Relaxed surfaces of HfCoGe (Pnma)

Miller indices refer to the conventional cell with roughly a = 6.5 Å, b = 3.9 Å, c = 7.2 Å. A slab's termination, or an adsorbate's site, needn't be the most stable one. Unless it was free, the lattice is the bulk crystal's, which may come from another functional.

A (210) slab (20 Co, 20 Ge and 20 Hf atoms, net moment 18.1 μB), relaxed in r2SCAN:
60
Lattice="7.08 0 0 0 10.2374 0 0 0 26.5282" pbc="T T F"
Ge 6.298 2.395 7.415
Ge 4.322 7.513 7.415
Hf 5.006 4.903 7.829
Hf 5.614 10.021 7.829
Co 4.058 1.906 8.261
Co 6.562 7.025 8.261
Co 0.395 4.172 8.516
Co 3.145 9.291 8.516
Hf 1.457 1.36 8.88
Ge 2.759 3.789 8.881
Hf 2.083 6.479 8.88
Ge 0.781 8.908 8.881
Ge 4.275 0.384 10.087
Ge 6.345 5.503 10.087
Hf 5.659 2.805 10.163
Hf 4.961 7.923 10.163
Co 4.009 4.942 10.628
Co 6.611 10.061 10.628
Co 3.054 2.239 10.898
Co 0.486 7.358 10.898
Hf 1.452 4.348 11.337
Hf 2.088 9.467 11.337
Ge 0.741 1.674 11.508
Ge 2.799 6.793 11.508
Ge 4.305 3.45 12.524
Ge 6.315 8.569 12.524
Hf 4.973 0.779 12.691
Hf 5.647 5.897 12.691
Co 6.625 2.92 13.137
Co 3.995 8.039 13.137
Co 0.455 0.175 13.391
Co 3.085 5.294 13.391
Hf 2.107 2.317 13.838
Hf 1.433 7.435 13.838
Ge 0.765 4.764 14.004
Ge 2.775 9.882 14.004
Ge 6.339 1.421 15.02
Ge 4.281 6.54 15.02
Hf 4.992 3.866 15.191
Hf 5.628 8.984 15.191
Co 4.026 0.856 15.631
Co 6.594 5.974 15.631
Co 0.469 3.272 15.9
Co 3.071 8.39 15.9
Hf 1.421 0.291 16.365
Ge 2.805 2.711 16.441
Hf 2.119 5.409 16.365
Ge 0.735 7.83 16.441
Hf 5.623 1.735 17.648
Ge 6.299 4.425 17.648
Hf 4.997 6.854 17.648
Ge 4.321 9.544 17.648
Co 3.935 4.042 18.012
Co 6.685 9.161 18.012
Co 3.022 1.189 18.267
Co 0.518 6.308 18.267
Hf 1.466 3.311 18.699
Hf 2.074 8.43 18.699
Ge 0.782 0.701 19.113
Ge 2.758 5.819 19.113

A (112) slab (20 Co, 20 Ge and 20 Hf atoms, net moment 18 μB), relaxed in r2SCAN:
60
Lattice="7.5679 0 0 -3.381 9.7964 0 0 0 26.1247" pbc="T T F"
Ge 5.003 0.203 7.545
Ge 4.518 7.442 7.464
Co 6.484 2.044 7.745
Hf -0.89 9.012 7.936
Hf 0.919 4.224 8.049
Co 3.76 5.294 8.161
Co -0.937 6.389 8.28
Ge 1.13 1.548 8.479
Hf 3.695 2.433 8.625
Hf 1.936 7.424 8.559
Ge 5.837 4.192 8.652
Co 3.769 9.482 8.691
Co 1.112 9.68 9.954
Ge 2.427 5.174 10.089
Hf 6.441 1.925 10.241
Hf 4.693 6.793 10.217
Ge -0.292 7.795 10.234
Co 1.761 2.937 10.521
Co 4.497 4.053 10.674
Hf 1.571 0.243 10.96
Hf -0.201 5.083 10.954
Ge 3.188 9.042 11.006
Ge 3.842 1.855 11.284
Co 1.767 7.159 11.296
Co -0.949 7.306 12.429
Ge 0.342 2.827 12.451
Ge 5.152 5.451 12.59
Hf 2.588 4.435 12.741
Hf 0.937 9.339 12.689
Co 7.275 0.601 12.974
Co 2.386 1.739 13.151
Hf 5.343 2.797 13.436
Hf 3.693 7.701 13.383
Ge 1.129 6.685 13.535
Co -0.339 4.831 13.696
Ge -1.63 9.309 13.674
Ge 5.82 0.485 14.841
Co 4.513 4.977 14.828
Ge 3.093 3.094 15.119
Hf 0.523 2.097 15.165
Hf -1.087 7.053 15.171
Co 1.783 8.083 15.451
Co -3.048 9.199 15.604
Hf 3.22 0.415 15.884
Ge -0.995 4.341 15.891
Hf 1.587 5.343 15.908
Ge 3.854 6.962 16.036
Co 5.168 2.457 16.171
Co 2.512 2.654 17.434
Ge 0.443 7.944 17.473
Hf 2.585 9.703 17.499
Ge 0.964 0.792 17.646
Hf 4.344 4.712 17.566
Co -0.35 5.747 17.845
Co 2.521 6.842 17.964
Hf -2.206 7.912 18.076
Hf -0.397 3.124 18.189
Co 3.177 0.296 18.38
Ge 4.659 2.137 18.579
Ge 1.763 4.694 18.661
